Relaxed structures from a DFT study of NH2 adsorbed on W(110), with half a layer of O in threefold hollows (2×1)

They can include metastable forms and reference structures, such as a clean host or a free molecule. Learned potentials proposed many of the starting structures, and made any amorphous part.

A slab (H2NO8W64), relaxed in rev-vdW-DF2 with the first 32 atoms held:
75
Lattice="10.9873 0 0 -3.6624 10.3589 0 0 0 25.0825" pbc="T T F"
W 0.916 1.295 5.017
W 3.662 1.295 5.017
W 6.409 1.295 5.017
W 9.156 1.295 5.017
W 0 3.885 5.017
W 2.747 3.885 5.017
W 5.494 3.885 5.017
W 8.24 3.885 5.017
W -0.916 6.474 5.017
W 1.831 6.474 5.017
W 4.578 6.474 5.017
W 7.325 6.474 5.017
W -1.831 9.064 5.017
W 0.916 9.064 5.017
W 3.662 9.064 5.017
W 6.409 9.064 5.017
W 0 0 7.259
W 2.747 0 7.259
W 5.494 0 7.259
W 8.24 0 7.259
W -0.916 2.59 7.259
W 1.831 2.59 7.259
W 4.578 2.59 7.259
W 7.325 2.59 7.259
W -1.831 5.179 7.259
W 0.916 5.179 7.259
W 3.662 5.179 7.259
W 6.409 5.179 7.259
W -2.747 7.77 7.259
W 0 7.77 7.259
W 2.747 7.77 7.259
W 5.494 7.77 7.259
W 0.905 1.304 9.526
W 3.639 1.301 9.486
W 6.399 1.3 9.522
W 9.14 1.308 9.486
W -0.019 3.906 9.534
W 2.727 3.896 9.484
W 5.473 3.883 9.514
W 8.215 3.902 9.505
W -0.917 6.484 9.536
W 1.816 6.488 9.487
W 4.576 6.475 9.528
W 7.317 6.473 9.511
W -1.84 9.075 9.52
W 0.9 9.082 9.486
W 3.653 9.073 9.525
W 6.388 9.076 9.479
W 5.391 0.088 11.698
W 10.891 0.087 11.7
W 1.84 2.574 11.742
W 7.318 2.55 11.733
W 4.481 2.697 11.682
W 9.964 2.688 11.7
W 0.923 5.169 11.744
W 3.579 5.277 11.696
W 0.014 7.745 11.742
W 5.506 7.754 11.745
W 2.649 7.858 11.692
W 8.15 7.909 11.662
W -0.901 10.346 11.747
W 4.597 10.336 11.742
W 6.426 5.173 11.812
W 9.069 5.209 11.812
O 1.339 0.917 12.899
O 6.836 0.896 12.893
O 5.911 3.429 12.925
O 0.441 3.504 12.905
O -0.423 6.124 12.941
O 4.977 6.121 12.924
O -1.395 8.683 12.897
O 4.091 8.689 12.893
N 7.777 5.369 13.494
H 7.759 4.562 14.131
H 7.715 6.22 14.063

A slab (H2NO8W64), relaxed in vdW-DF2 with the first 32 atoms held:
75
Lattice="11.2424 0 0 -3.7475 10.5994 0 0 0 25.665" pbc="T T F"
W 0.937 1.325 5.133
W 3.747 1.325 5.133
W 6.558 1.325 5.133
W 9.369 1.325 5.133
W 0 3.975 5.133
W 2.811 3.975 5.133
W 5.622 3.975 5.133
W 8.431 3.975 5.133
W -0.937 6.625 5.133
W 1.873 6.625 5.133
W 4.684 6.625 5.133
W 7.495 6.625 5.133
W -1.874 9.274 5.133
W 0.937 9.274 5.133
W 3.747 9.274 5.133
W 6.558 9.274 5.133
W 0 0 7.428
W 2.811 0 7.428
W 5.622 0 7.428
W 8.431 0 7.428
W -0.937 2.65 7.428
W 1.873 2.65 7.428
W 4.684 2.65 7.428
W 7.495 2.65 7.428
W -1.874 5.299 7.428
W 0.937 5.299 7.428
W 3.747 5.299 7.428
W 6.558 5.299 7.428
W -2.811 7.95 7.428
W 0 7.95 7.428
W 2.811 7.95 7.428
W 5.622 7.95 7.428
W 3.724 1.331 9.707
W 6.55 1.329 9.746
W 9.354 1.338 9.709
W 2.79 3.986 9.705
W 5.602 3.974 9.739
W 8.405 3.992 9.727
W 1.859 6.638 9.709
W 7.489 6.623 9.737
W -1.881 9.287 9.743
W 0.921 9.293 9.707
W 3.74 9.284 9.749
W 6.535 9.286 9.699
W 0.928 1.334 9.75
W -0.019 4 9.76
W -0.935 6.634 9.763
W 4.686 6.623 9.754
W 8.328 8.104 11.932
W 5.508 0.085 11.97
W 11.138 0.082 11.975
W 1.9 2.624 12.018
W 7.501 2.597 12.009
W 4.575 2.76 11.954
W 10.183 2.756 11.972
W 0.965 5.281 12.022
W 3.657 5.397 11.969
W 0.031 7.913 12.019
W 5.652 7.923 12.021
W 2.7 8.04 11.964
W -0.901 10.579 12.024
W 4.724 10.566 12.02
W 6.598 5.287 12.098
W 9.274 5.313 12.099
O 1.369 0.926 13.178
O 6.997 0.902 13.171
O 6.045 3.489 13.204
O 0.461 3.574 13.185
O -0.425 6.258 13.224
O 5.093 6.252 13.205
O -1.421 8.872 13.176
O 4.191 8.88 13.17
N 7.97 5.462 13.836
H 7.928 6.306 14.406
H 7.938 4.663 14.47

A slab (H2NO8W64), relaxed in RPBE with the first 32 atoms held:
75
Lattice="11.0749 0 0 -3.6916 10.4415 0 0 0 25.2825" pbc="T T F"
W 0.923 1.306 5.056
W 3.691 1.306 5.056
W 6.46 1.306 5.056
W 9.229 1.306 5.056
W 0 3.916 5.056
W 2.769 3.916 5.056
W 5.538 3.916 5.056
W 8.306 3.916 5.056
W -0.923 6.526 5.056
W 1.846 6.526 5.056
W 4.615 6.526 5.056
W 7.383 6.526 5.056
W -1.846 9.136 5.056
W 0.923 9.136 5.056
W 3.691 9.136 5.056
W 6.46 9.136 5.056
W 0 0 7.317
W 2.769 0 7.317
W 5.538 0 7.317
W 8.306 0 7.317
W -0.923 2.61 7.317
W 1.846 2.61 7.317
W 4.615 2.61 7.317
W 7.384 2.61 7.317
W -1.846 5.22 7.317
W 0.923 5.22 7.317
W 3.691 5.22 7.317
W 6.46 5.22 7.317
W -2.769 7.831 7.317
W 0 7.831 7.317
W 2.769 7.831 7.317
W 5.538 7.831 7.317
W 0.913 1.315 9.602
W 3.668 1.312 9.563
W 6.45 1.31 9.598
W 9.213 1.318 9.564
W -0.019 3.938 9.611
W 2.749 3.926 9.561
W 5.518 3.915 9.592
W 8.281 3.933 9.585
W -0.924 6.536 9.614
W 1.831 6.539 9.565
W 4.614 6.526 9.605
W 7.375 6.524 9.592
W -1.854 9.148 9.596
W 3.683 9.145 9.601
W 6.439 9.147 9.556
W 0.907 9.154 9.563
W 8.218 7.976 11.75
W 5.437 0.087 11.785
W 10.982 0.086 11.789
W 1.855 2.591 11.835
W 7.375 2.563 11.828
W 4.519 2.717 11.771
W 10.046 2.708 11.787
W 0.931 5.207 11.838
W 3.612 5.318 11.785
W 0.016 7.803 11.836
W 5.552 7.811 11.839
W 2.673 7.92 11.78
W -0.907 10.426 11.84
W 4.636 10.413 11.836
W 6.484 5.208 11.918
W 9.141 5.248 11.913
O 1.354 0.917 13.004
O 6.896 0.891 12.998
O 5.957 3.438 13.033
O 0.452 3.524 13.01
O -0.414 6.169 13.049
O 5.019 6.162 13.031
O -1.397 8.746 13.002
O 4.131 8.75 12.998
N 7.849 5.397 13.618
H 7.787 6.242 14.189
H 7.838 4.594 14.254
